Relaxed crystal structures

TaS2Cl2 (C2/m), relaxed in r2SCAN+D4:
{"group": "C2/m", "cell": {"a": 6.24, "b": 11.098, "c": 6.752, "beta": 110.52}, "sites": [["Ta", "4g", 0, 0.1282, 0], ["S", "4i", 0.3453, 0, 0.1385], ["S", "4i", 0.1493, 0, 0.3218], ["Cl", "8j", 0.2778, 0.2909, 0.2265]]}

NbS2I2 (C2/m), relaxed in r2SCAN+D4:
{"group": "C2/m", "cell": {"a": 7.153, "b": 11.722, "c": 7.425, "beta": 108.47}, "sites": [["Nb", "4g", 0, 0.1215, 0], ["S", "4i", 0.2969, 0, 0.124], ["S", "4i", 0.1211, 0, 0.2891], ["I", "8j", 0.2578, 0.3017, 0.2357]]}

Ga2SiS2 (P-3m1), relaxed in r2SCAN+D4:
{"group": "P-3m1", "cell": {"a": 3.652, "c": 18.574}, "sites": [["Si", "2d", "1/3", "2/3", 0.0233], ["Ga", "2d", "1/3", "2/3", 0.1521], ["S", "2d", "1/3", "2/3", 0.7924], ["S", "2d", "1/3", "2/3", 0.379], ["Ga", "2c", 0, 0, 0.4346]]}

Ga2GeS2 (P-3m1), relaxed in r2SCAN+D4:
{"group": "P-3m1", "cell": {"a": 3.692, "c": 18.593}, "sites": [["Ge", "2d", "1/3", "2/3", 0.0258], ["Ga", "2d", "1/3", "2/3", 0.1558], ["S", "2d", "1/3", "2/3", 0.79], ["S", "2d", "1/3", "2/3", 0.3802], ["Ga", "2c", 0, 0, 0.4346]]}

Al2GeS2 (P-3m1), relaxed in r2SCAN+D4:
{"group": "P-3m1", "cell": {"a": 3.675, "c": 18.906}, "sites": [["Ge", "2d", "1/3", "2/3", 0.0265], ["Al", "2d", "1/3", "2/3", 0.1555], ["S", "2d", "1/3", "2/3", 0.7932], ["S", "2d", "1/3", "2/3", 0.3797], ["Al", "2c", 0, 0, 0.4321]]}

Ga2SiS2 (P-3m1), relaxed in r2SCAN+D4:
{"group": "P-3m1", "cell": {"a": 3.659, "c": 37.026}, "sites": [["Si", "2c", 0, 0, 0.0316], ["Si", "2d", "1/3", "2/3", 0.0549], ["Ga", "2d", "1/3", "2/3", 0.1193], ["S", "2d", "1/3", "2/3", 0.8531], ["S", "2c", 0, 0, 0.2326], ["Ga", "2d", "1/3", "2/3", 0.7396], ["Ga", "2d", "1/3", "2/3", 0.6739], ["S", "2d", "1/3", "2/3", 0.3539], ["S", "2d", "1/3", "2/3", 0.5606], ["Ga", "2c", 0, 0, 0.4672]]}

Al2SiS2 (P-3m1), relaxed in r2SCAN+D4:
{"group": "P-3m1", "cell": {"a": 3.64, "c": 18.905}, "sites": [["Si", "2d", "1/3", "2/3", 0.0236], ["Al", "2d", "1/3", "2/3", 0.1523], ["S", "2d", "1/3", "2/3", 0.7952], ["S", "2d", "1/3", "2/3", 0.3787], ["Al", "2c", 0, 0, 0.432]]}

Al2SiS2 (R-3m), relaxed in r2SCAN+D4:
{"group": "R-3m", "cell": {"a": 3.649, "c": 56.639}, "sites": [["Al", "6c", 0, 0, 0.0227], ["Al", "6c", 0, 0, 0.1161], ["Si", "6c", 0, 0, 0.1589], ["S", "6c", 0, 0, 0.7071], ["S", "6c", 0, 0, 0.432]]}

Al2SiS2 (R3m), relaxed in r2SCAN+D4:
{"group": "R3m", "cell": {"a": 3.639, "c": 56.735}, "sites": [["Al", "3a", 0, 0, 0.0227], ["Al", "3a", 0, 0, 0.9772], ["Al", "3a", 0, 0, 0.116], ["Al", "3a", 0, 0, 0.8839], ["Si", "3a", 0, 0, 0.1587], ["Si", "3a", 0, 0, 0.841], ["S", "3a", 0, 0, 0.7071], ["S", "3a", 0, 0, 0.6261], ["S", "3a", 0, 0, 0.4319], ["S", "3a", 0, 0, 0.2348]]}

Ga2SiS2 (R3m), relaxed in r2SCAN+D4:
{"group": "R3m", "cell": {"a": 3.646, "c": 55.86}, "sites": [["Si", "3a", 0, 0, 0.3411], ["Si", "3a", 0, 0, 0.6589], ["Ga", "3a", 0, 0, 0.3839], ["Ga", "3a", 0, 0, 0.6161], ["Ga", "3a", 0, 0, 0.8117], ["Ga", "3a", 0, 0, 0.8554], ["S", "3a", 0, 0, 0.7358], ["S", "3a", 0, 0, 0.2642], ["S", "3a", 0, 0, 0.4598], ["S", "3a", 0, 0, 0.5406]]}
